Relaxed structures from a DFT study of these cases:
- tricarbonyl(trimethylenemethane)ruthenium adsorbed on bare Ir(111)
- the reaction Ru(tmm)(CO)3 → Ru(tmm)(CO)2* + CO* (Ru(tmm)(CO)3 = tricarbonyl(trimethylenemethane)ruthenium) on bare Ir(111)
- the reaction Ru(tmm)(CO)3 → C7H5O3Ru* + H* (by C-H scission; Ru(tmm)(CO)3 = tricarbonyl(trimethylenemethane)ruthenium) on bare Ir(111)

They can include metastable forms and reference structures, such as a clean host or a free molecule. Learned potentials proposed many of the starting structures, and made any amorphous part.

A slab (C7H6Ir64O3Ru), relaxed in r2SCAN+rVV10 with the first 32 atoms held:
81
Lattice="10.8437 0 0 -5.4218 9.3909 0 0 0 27.5" pbc="T T F"
Ir 0 1.565 6
Ir 2.711 1.565 6
Ir 5.422 1.565 6
Ir 8.133 1.565 6
Ir -1.356 3.913 6
Ir 1.356 3.913 6
Ir 4.066 3.913 6
Ir 6.777 3.913 6
Ir -2.711 6.261 6
Ir 0 6.261 6
Ir 2.711 6.261 6
Ir 5.422 6.261 6
Ir -4.066 8.608 6
Ir -1.356 8.608 6
Ir 1.356 8.608 6
Ir 4.066 8.608 6
Ir 1.356 0.783 8.214
Ir 4.066 0.783 8.214
Ir 6.777 0.783 8.214
Ir 9.488 0.783 8.214
Ir 0 3.13 8.214
Ir 2.711 3.13 8.214
Ir 5.422 3.13 8.214
Ir 8.133 3.13 8.214
Ir -1.356 5.478 8.214
Ir 1.356 5.478 8.214
Ir 4.066 5.478 8.214
Ir 6.777 5.478 8.214
Ir -2.711 7.826 8.214
Ir 0 7.826 8.214
Ir 2.711 7.826 8.214
Ir 5.422 7.826 8.214
Ir 0.003 0.005 10.385
Ir 2.715 0.015 10.406
Ir 5.413 0.003 10.409
Ir 8.125 0.006 10.369
Ir -1.356 2.348 10.381
Ir 1.369 2.34 10.4
Ir 4.058 2.332 10.437
Ir 6.758 2.34 10.4
Ir 0.005 4.717 10.416
Ir 2.711 4.689 10.387
Ir 5.413 4.684 10.384
Ir 8.127 4.701 10.383
Ir 4.061 7.047 10.381
Ir -4.063 7.055 10.381
Ir -1.352 7.055 10.392
Ir 1.353 7.065 10.398
Ir 8.158 1.554 12.545
Ir 6.799 3.959 12.55
Ir -0.04 1.559 12.552
Ir -1.368 3.899 12.556
Ir 1.356 3.923 12.555
Ir 4.06 3.955 12.563
Ir 0.004 6.187 12.593
Ir -2.732 6.26 12.554
Ir 2.743 6.257 12.559
Ir 5.421 6.273 12.558
Ir -4.094 8.585 12.558
Ir -1.383 8.616 12.629
Ir 4.045 8.598 12.56
Ir 5.468 1.647 12.742
Ir 1.357 8.609 12.67
Ir 2.674 1.566 12.902
C -0.004 8.052 14.16
C 2.027 1.682 14.611
C 5.857 1.945 14.698
O 0.045 6.897 14.656
Ru 4.603 0.389 14.936
O 6.515 2.681 15.342
O 1.462 1.799 15.614
H -1.708 7.509 16.292
C -1.919 8.563 16.425
H 0.732 8.068 16.546
H -2.96 8.852 16.512
C 0.427 9.101 16.635
H 6.626 0.429 16.867
C 4.218 1.412 16.911
C 4.501 0.023 16.987
H 3.195 1.749 16.993
H 4.996 2.122 17.159

A slab (C7H6Ir64O3Ru), relaxed in r2SCAN+rVV10 with the first 32 atoms held:
81
Lattice="10.8437 0 0 -5.4218 9.3909 0 0 0 27.5" pbc="T T F"
Ir 0 1.565 6
Ir 2.711 1.565 6
Ir 5.422 1.565 6
Ir 8.133 1.565 6
Ir -1.356 3.913 6
Ir 1.356 3.913 6
Ir 4.066 3.913 6
Ir 6.777 3.913 6
Ir -2.711 6.261 6
Ir 0 6.261 6
Ir 2.711 6.261 6
Ir 5.422 6.261 6
Ir -4.066 8.608 6
Ir -1.356 8.608 6
Ir 1.356 8.608 6
Ir 4.066 8.608 6
Ir 1.356 0.783 8.214
Ir 4.066 0.783 8.214
Ir 6.777 0.783 8.214
Ir 9.488 0.783 8.214
Ir 0 3.13 8.214
Ir 2.711 3.13 8.214
Ir 5.422 3.13 8.214
Ir 8.133 3.13 8.214
Ir -1.356 5.478 8.214
Ir 1.356 5.478 8.214
Ir 4.066 5.478 8.214
Ir 6.777 5.478 8.214
Ir -2.711 7.826 8.214
Ir 0 7.826 8.214
Ir 2.711 7.826 8.214
Ir 5.422 7.826 8.214
Ir 0.001 0.004 10.38
Ir 8.127 0.004 10.381
Ir 4.064 2.349 10.377
Ir -1.358 2.375 10.408
Ir 1.346 2.359 10.384
Ir 6.783 2.359 10.385
Ir -2.699 4.705 10.417
Ir -0.015 4.705 10.418
Ir 2.696 4.698 10.384
Ir 5.432 4.698 10.384
Ir -4.047 7.032 10.408
Ir -1.358 7.028 10.417
Ir 1.331 7.032 10.407
Ir 4.064 7.041 10.38
Ir -2.708 9.38 10.384
Ir -0.007 9.38 10.385
Ir 0.018 1.54 12.547
Ir 8.115 1.54 12.548
Ir 2.741 6.258 12.547
Ir 5.392 6.258 12.547
Ir -4.079 8.635 12.547
Ir 1.368 8.637 12.548
Ir 2.716 1.568 12.559
Ir 5.416 1.569 12.56
Ir 1.393 3.892 12.562
Ir 4.067 3.907 12.559
Ir 6.74 3.891 12.56
Ir 4.067 8.608 12.555
Ir -1.356 8.651 12.56
Ir -1.354 3.864 12.781
Ir -2.752 6.284 12.779
Ir 0.042 6.285 12.778
C -1.349 3.366 14.65
C -3.181 6.532 14.651
C 0.469 6.539 14.652
Ru -1.353 5.481 15.032
O -1.343 2.44 15.374
O -3.988 6.994 15.371
O 1.272 7.009 15.37
C -2.553 4.783 16.795
C -0.15 4.79 16.794
C -1.357 6.867 16.795
H -0.125 3.713 16.882
H 8.272 3.706 16.883
H 0.792 5.312 16.883
H 7.346 5.301 16.883
H -2.281 7.422 16.883
H -0.437 7.427 16.883
C -1.353 5.48 17.119

A slab (C7H6Ir64O3Ru), relaxed in r2SCAN+rVV10 with the first 32 atoms held:
81
Lattice="10.8437 0 0 -5.4218 9.3909 0 0 0 27.5" pbc="T T F"
Ir 0 1.565 6
Ir 2.711 1.565 6
Ir 5.422 1.565 6
Ir 8.133 1.565 6
Ir -1.356 3.913 6
Ir 1.356 3.913 6
Ir 4.066 3.913 6
Ir 6.777 3.913 6
Ir -2.711 6.261 6
Ir 0 6.261 6
Ir 2.711 6.261 6
Ir 5.422 6.261 6
Ir -4.066 8.608 6
Ir -1.356 8.608 6
Ir 1.356 8.608 6
Ir 4.066 8.608 6
Ir 1.356 0.783 8.214
Ir 4.066 0.783 8.214
Ir 6.777 0.783 8.214
Ir 9.488 0.783 8.214
Ir 0 3.13 8.214
Ir 2.711 3.13 8.214
Ir 5.422 3.13 8.214
Ir 8.133 3.13 8.214
Ir -1.356 5.478 8.214
Ir 1.356 5.478 8.214
Ir 4.066 5.478 8.214
Ir 6.777 5.478 8.214
Ir -2.711 7.826 8.214
Ir 0 7.826 8.214
Ir 2.711 7.826 8.214
Ir 5.422 7.826 8.214
Ir 2.713 0.007 10.384
Ir 10.836 0.007 10.385
Ir 6.775 2.35 10.374
Ir -1.352 2.36 10.38
Ir 1.353 2.363 10.386
Ir 4.059 2.359 10.38
Ir -2.7 4.698 10.382
Ir 0.021 4.702 10.439
Ir 2.686 4.702 10.44
Ir 5.406 4.698 10.381
Ir -1.337 7.033 10.404
Ir 1.353 7.027 10.416
Ir 4.043 7.033 10.404
Ir 6.775 7.038 10.375
Ir 0.004 9.379 10.383
Ir 2.702 9.379 10.384
Ir -0.02 1.546 12.538
Ir 2.731 1.546 12.537
Ir -2.745 6.258 12.542
Ir 5.457 6.258 12.541
Ir -1.368 8.634 12.546
Ir 4.078 8.635 12.547
Ir 5.43 1.567 12.556
Ir 8.124 1.568 12.557
Ir -1.388 3.887 12.561
Ir 4.099 3.885 12.563
Ir 6.777 3.904 12.561
Ir -4.066 8.603 12.552
Ir 1.356 8.649 12.56
Ir -0.05 6.278 12.786
Ir 2.764 6.276 12.782
Ir 1.356 3.841 12.851
C -0.596 6.502 14.619
C 3.313 6.48 14.623
C 1.347 2.755 14.744
H 0.457 2.108 14.796
H 2.233 2.103 14.797
Ru 1.363 5.616 14.998
O -1.411 6.847 15.385
O 4.145 6.815 15.378
C 1.349 3.692 15.886
H -0.791 3.983 15.86
H 3.492 3.957 15.869
C 0.144 4.312 16.302
C 2.56 4.299 16.307
C 1.364 6.894 16.362
O 1.366 7.68 17.194
H 2.635 4.738 17.294
H 0.07 4.752 17.289

A slab (C7H6Ir64O3Ru), relaxed in r2SCAN+rVV10 with the first 32 atoms held:
81
Lattice="10.8437 0 0 -5.4218 9.3909 0 0 0 27.5" pbc="T T F"
Ir 0 1.565 6
Ir 2.711 1.565 6
Ir 5.422 1.565 6
Ir 8.133 1.565 6
Ir -1.356 3.913 6
Ir 1.356 3.913 6
Ir 4.066 3.913 6
Ir 6.777 3.913 6
Ir -2.711 6.261 6
Ir 0 6.261 6
Ir 2.711 6.261 6
Ir 5.422 6.261 6
Ir -4.066 8.608 6
Ir -1.356 8.608 6
Ir 1.356 8.608 6
Ir 4.066 8.608 6
Ir 1.356 0.783 8.214
Ir 4.066 0.783 8.214
Ir 6.777 0.783 8.214
Ir 9.488 0.783 8.214
Ir 0 3.13 8.214
Ir 2.711 3.13 8.214
Ir 5.422 3.13 8.214
Ir 8.133 3.13 8.214
Ir -1.356 5.478 8.214
Ir 1.356 5.478 8.214
Ir 4.066 5.478 8.214
Ir 6.777 5.478 8.214
Ir -2.711 7.826 8.214
Ir 0 7.826 8.214
Ir 2.711 7.826 8.214
Ir 5.422 7.826 8.214
Ir 5.424 0.004 10.374
Ir 8.138 0.028 10.411
Ir 10.828 0.013 10.387
Ir 1.328 2.348 10.393
Ir 4.061 2.345 10.378
Ir 6.79 2.35 10.398
Ir 9.473 2.358 10.443
Ir -2.7 4.678 10.404
Ir -0.02 4.686 10.397
Ir 2.697 4.698 10.383
Ir 5.425 4.698 10.383
Ir -4.066 7.047 10.404
Ir -1.358 7.033 10.38
Ir 1.353 7.049 10.391
Ir 4.07 7.065 10.387
Ir -2.73 9.38 10.402
Ir 2.715 1.577 12.549
Ir 5.355 1.592 12.534
Ir 1.344 8.552 12.545
Ir 0.044 1.596 12.596
Ir 1.397 3.925 12.556
Ir 4.055 3.919 12.557
Ir 6.745 3.924 12.56
Ir 5.411 6.228 12.558
Ir -2.711 6.26 12.555
Ir 0.008 6.275 12.556
Ir 2.723 6.267 12.565
Ir -4.026 8.562 12.599
Ir -1.35 8.606 12.551
Ir 4.059 8.594 12.67
Ir 7.983 1.525 12.79
Ir -1.356 3.915 12.902
C 10.642 0.128 14.155
C -1.191 4.596 14.605
C 7.058 1.018 14.738
O -4.661 8.882 14.654
H 1.382 9.337 14.747
H 6.12 1.589 14.809
Ru 9.71 1.811 14.877
O -1.074 5.136 15.62
C 7.93 1.311 15.9
H 7.546 3.429 15.888
H 3.425 8.738 15.932
C 0.264 2.247 16.011
C 8.91 0.361 16.31
C 8.145 2.634 16.318
O 1.153 2.522 16.685
H 9.382 0.475 17.278
H 8.623 2.84 17.266

A slab (C7H6Ir64O3Ru), relaxed in r2SCAN+rVV10 with the first 32 atoms held:
81
Lattice="10.8437 0 0 -5.4218 9.3909 0 0 0 27.5" pbc="T T F"
Ir 0 1.565 6
Ir 2.711 1.565 6
Ir 5.422 1.565 6
Ir 8.133 1.565 6
Ir -1.356 3.913 6
Ir 1.356 3.913 6
Ir 4.066 3.913 6
Ir 6.777 3.913 6
Ir -2.711 6.261 6
Ir 0 6.261 6
Ir 2.711 6.261 6
Ir 5.422 6.261 6
Ir -4.066 8.608 6
Ir -1.356 8.608 6
Ir 1.356 8.608 6
Ir 4.066 8.608 6
Ir 1.356 0.783 8.214
Ir 4.066 0.783 8.214
Ir 6.777 0.783 8.214
Ir 9.488 0.783 8.214
Ir 0 3.13 8.214
Ir 2.711 3.13 8.214
Ir 5.422 3.13 8.214
Ir 8.133 3.13 8.214
Ir -1.356 5.478 8.214
Ir 1.356 5.478 8.214
Ir 4.066 5.478 8.214
Ir 6.777 5.478 8.214
Ir -2.711 7.826 8.214
Ir 0 7.826 8.214
Ir 2.711 7.826 8.214
Ir 5.422 7.826 8.214
Ir -0.003 0.017 10.382
Ir 2.709 0.001 10.383
Ir 8.13 0.002 10.385
Ir -1.35 2.376 10.41
Ir 1.345 2.375 10.41
Ir 4.056 2.354 10.378
Ir 6.782 2.353 10.377
Ir -2.687 4.692 10.41
Ir -0.001 4.696 10.407
Ir 2.683 4.692 10.41
Ir 5.42 4.696 10.383
Ir -4.057 7.037 10.382
Ir -1.34 7.025 10.41
Ir 1.334 7.025 10.41
Ir 4.05 7.037 10.382
Ir -0.003 9.384 10.377
Ir 2.728 1.538 12.548
Ir 8.116 1.537 12.549
Ir 4.099 3.912 12.548
Ir 6.745 3.913 12.547
Ir -1.372 8.636 12.547
Ir 1.371 8.638 12.548
Ir -0.001 1.517 12.559
Ir 5.421 1.566 12.555
Ir -2.752 6.284 12.559
Ir 2.752 6.285 12.559
Ir 5.422 6.267 12.56
Ir -4.072 8.604 12.56
Ir 4.074 8.604 12.56
Ir -1.404 3.883 12.772
Ir 1.407 3.884 12.775
Ir 0.001 6.318 12.773
C -1.835 3.65 14.645
C 1.824 3.632 14.647
C 0.009 6.809 14.645
Ru -0.003 4.698 15.017
O 2.62 3.163 15.374
O 8.2 3.196 15.37
O 0.016 7.736 15.369
C -0.011 3.312 16.782
C -1.201 5.399 16.779
C 1.202 5.386 16.781
H 0.908 2.749 16.871
H -0.936 2.76 16.871
H -2.148 4.884 16.869
H 2.142 4.86 16.872
H -1.217 6.476 16.869
H 1.229 6.463 16.87
C -0.004 4.699 17.104

A slab (C7H6Ir64O3Ru), relaxed in r2SCAN+rVV10 with the first 32 atoms held:
81
Lattice="10.8437 0 0 -5.4218 9.3909 0 0 0 27.5" pbc="T T F"
Ir 0 1.565 6
Ir 2.711 1.565 6
Ir 5.422 1.565 6
Ir 8.133 1.565 6
Ir -1.356 3.913 6
Ir 1.356 3.913 6
Ir 4.066 3.913 6
Ir 6.777 3.913 6
Ir -2.711 6.261 6
Ir 0 6.261 6
Ir 2.711 6.261 6
Ir 5.422 6.261 6
Ir -4.066 8.608 6
Ir -1.356 8.608 6
Ir 1.356 8.608 6
Ir 4.066 8.608 6
Ir 1.356 0.783 8.214
Ir 4.066 0.783 8.214
Ir 6.777 0.783 8.214
Ir 9.488 0.783 8.214
Ir 0 3.13 8.214
Ir 2.711 3.13 8.214
Ir 5.422 3.13 8.214
Ir 8.133 3.13 8.214
Ir -1.356 5.478 8.214
Ir 1.356 5.478 8.214
Ir 4.066 5.478 8.214
Ir 6.777 5.478 8.214
Ir -2.711 7.826 8.214
Ir 0 7.826 8.214
Ir 2.711 7.826 8.214
Ir 5.422 7.826 8.214
Ir -0.002 0.009 10.381
Ir 2.712 0.002 10.403
Ir 8.126 0.001 10.379
Ir -1.353 2.369 10.403
Ir 1.346 2.368 10.401
Ir 4.054 2.355 10.381
Ir 6.778 2.351 10.379
Ir -2.693 4.688 10.4
Ir 0.01 4.688 10.429
Ir 2.693 4.689 10.398
Ir 5.417 4.699 10.382
Ir -4.049 7.039 10.39
Ir -1.353 7.024 10.387
Ir 1.338 7.026 10.397
Ir 4.057 7.035 10.384
Ir -0.019 9.384 10.402
Ir 8.108 1.514 12.548
Ir 6.733 3.918 12.548
Ir -0.008 1.523 12.558
Ir 2.71 1.566 12.553
Ir 5.426 1.577 12.555
Ir 4.091 3.912 12.553
Ir 0.048 6.276 12.631
Ir 2.735 6.292 12.558
Ir 5.431 6.265 12.565
Ir -4.098 8.613 12.554
Ir 1.368 8.61 12.552
Ir 4.067 8.597 12.558
Ir -1.371 8.668 12.591
Ir -1.422 3.814 12.737
Ir -2.745 6.256 12.668
Ir 1.374 3.913 12.903
C -1.353 6.814 14.129
C 2.02 3.775 14.612
O -1.416 7.968 14.637
C -1.836 3.547 14.692
Ru -0.567 5.088 14.922
O 8.335 2.829 15.34
O 2.573 3.659 15.622
H 0.309 7.368 16.281
C 0.521 6.315 16.415
H 1.562 6.028 16.504
H -2.13 6.8 16.516
C -1.823 5.767 16.613
H -2.599 5.048 16.845
C -0.185 4.073 16.902
H 0.839 3.742 16.993
C -0.476 5.461 16.973
H -0.961 3.361 17.149

A slab (C7H6Ir64O3Ru), relaxed in r2SCAN+rVV10 with the first 32 atoms held:
81
Lattice="10.8437 0 0 -5.4218 9.3909 0 0 0 27.5" pbc="T T F"
Ir 0 1.565 6
Ir 2.711 1.565 6
Ir 5.422 1.565 6
Ir 8.133 1.565 6
Ir -1.356 3.913 6
Ir 1.356 3.913 6
Ir 4.066 3.913 6
Ir 6.777 3.913 6
Ir -2.711 6.261 6
Ir 0 6.261 6
Ir 2.711 6.261 6
Ir 5.422 6.261 6
Ir -4.066 8.608 6
Ir -1.356 8.608 6
Ir 1.356 8.608 6
Ir 4.066 8.608 6
Ir 1.356 0.783 8.214
Ir 4.066 0.783 8.214
Ir 6.777 0.783 8.214
Ir 9.488 0.783 8.214
Ir 0 3.13 8.214
Ir 2.711 3.13 8.214
Ir 5.422 3.13 8.214
Ir 8.133 3.13 8.214
Ir -1.356 5.478 8.214
Ir 1.356 5.478 8.214
Ir 4.066 5.478 8.214
Ir 6.777 5.478 8.214
Ir -2.711 7.826 8.214
Ir 0 7.826 8.214
Ir 2.711 7.826 8.214
Ir 5.422 7.826 8.214
Ir 2.711 0.014 10.385
Ir 5.428 0.006 10.389
Ir 8.132 0.01 10.399
Ir 10.835 0 10.387
Ir 6.784 2.345 10.401
Ir 9.474 2.342 10.398
Ir 1.355 2.355 10.385
Ir 4.071 2.369 10.413
Ir 0.004 4.697 10.385
Ir 2.701 4.691 10.397
Ir 5.403 4.688 10.412
Ir 8.126 4.691 10.386
Ir -1.347 7.041 10.384
Ir 1.373 7.041 10.412
Ir 4.047 7.034 10.41
Ir 6.768 7.041 10.38
Ir 2.707 1.537 12.56
Ir 5.416 1.544 12.555
Ir 0.021 1.563 12.559
Ir -1.347 3.933 12.557
Ir 1.315 3.889 12.574
Ir 6.806 3.933 12.556
Ir -2.704 6.272 12.563
Ir -0.025 6.271 12.561
Ir 5.461 6.285 12.555
Ir -4.053 8.608 12.564
Ir -1.362 8.603 12.565
Ir 1.334 8.614 12.555
Ir 4.099 8.623 12.557
Ir 4.113 3.901 12.736
Ir 2.724 6.305 12.736
Ir 8.139 1.568 12.811
C 8.147 1.571 14.643
C 4.366 3.824 14.759
Ru 2.498 4.57 14.777
C 2.775 6.565 14.755
O 5.21 3.453 15.486
O 2.869 7.48 15.486
H 1.039 2.304 15.587
H -0.19 4.419 15.579
O 8.167 1.582 15.79
C 1.884 2.824 16.025
C 0.675 4.899 16.021
H 2.723 2.214 16.336
H 0.558 5.932 16.327
C 1.676 4.094 16.643
C 2.861 4.786 17.002
H 3.731 4.225 17.317
H 2.8 5.82 17.315

A slab (C7H6Ir64O3Ru), relaxed in r2SCAN+rVV10 with the first 32 atoms held:
81
Lattice="10.8437 0 0 -5.4218 9.3909 0 0 0 27.5" pbc="T T F"
Ir 0 1.565 6
Ir 2.711 1.565 6
Ir 5.422 1.565 6
Ir 8.133 1.565 6
Ir -1.355 3.913 6
Ir 1.355 3.913 6
Ir 4.066 3.913 6
Ir 6.777 3.913 6
Ir -2.711 6.261 6
Ir 0 6.261 6
Ir 2.711 6.261 6
Ir 5.422 6.261 6
Ir -4.066 8.608 6
Ir -1.355 8.608 6
Ir 1.355 8.608 6
Ir 4.066 8.608 6
Ir 1.355 0.783 8.213
Ir 4.066 0.783 8.213
Ir 6.777 0.783 8.213
Ir 9.488 0.783 8.213
Ir 0 3.13 8.213
Ir 2.711 3.13 8.213
Ir 5.422 3.13 8.213
Ir 8.133 3.13 8.213
Ir -1.356 5.478 8.213
Ir 1.355 5.478 8.213
Ir 4.066 5.478 8.213
Ir 6.777 5.478 8.213
Ir -2.711 7.826 8.213
Ir 0 7.826 8.213
Ir 2.711 7.826 8.213
Ir 5.422 7.826 8.213
Ir -0.002 0.019 10.401
Ir 2.707 0.02 10.401
Ir 1.352 2.337 10.405
Ir -1.341 2.354 10.406
Ir 4.047 2.354 10.405
Ir 6.774 2.352 10.38
Ir -2.704 4.695 10.385
Ir 0.014 4.694 10.412
Ir 2.691 4.693 10.413
Ir 5.409 4.696 10.385
Ir -1.334 7.034 10.413
Ir 1.353 7.035 10.41
Ir 4.04 7.035 10.414
Ir -4.069 7.054 10.384
Ir -0.006 9.387 10.385
Ir 2.71 9.388 10.385
Ir -4.068 8.584 12.546
Ir -1.358 8.635 12.549
Ir 5.434 1.573 12.557
Ir 8.118 1.573 12.558
Ir -1.39 3.914 12.566
Ir 1.355 3.923 12.59
Ir 4.1 3.914 12.565
Ir 6.778 3.916 12.564
Ir -2.739 6.262 12.556
Ir 5.449 6.261 12.557
Ir 4.066 8.636 12.55
Ir 1.355 8.653 12.556
Ir -0.011 1.578 12.659
Ir 2.721 1.578 12.659
Ir -0.045 6.291 12.729
Ir 2.756 6.29 12.729
C 2.991 6.435 14.704
C -0.274 6.45 14.701
C 0.102 1.515 14.794
C 2.605 1.512 14.795
Ru 1.355 5.25 14.883
H 0.129 0.446 15.025
H 2.576 0.443 15.024
H -0.778 1.983 15.231
H 3.486 1.978 15.232
C 1.354 2.168 15.155
O 3.75 6.935 15.454
O -1.024 6.963 15.453
C 1.356 3.335 15.98
H 0.448 3.434 16.574
H 2.265 3.433 16.572
C 1.354 5.925 16.65
O 1.355 6.354 17.709
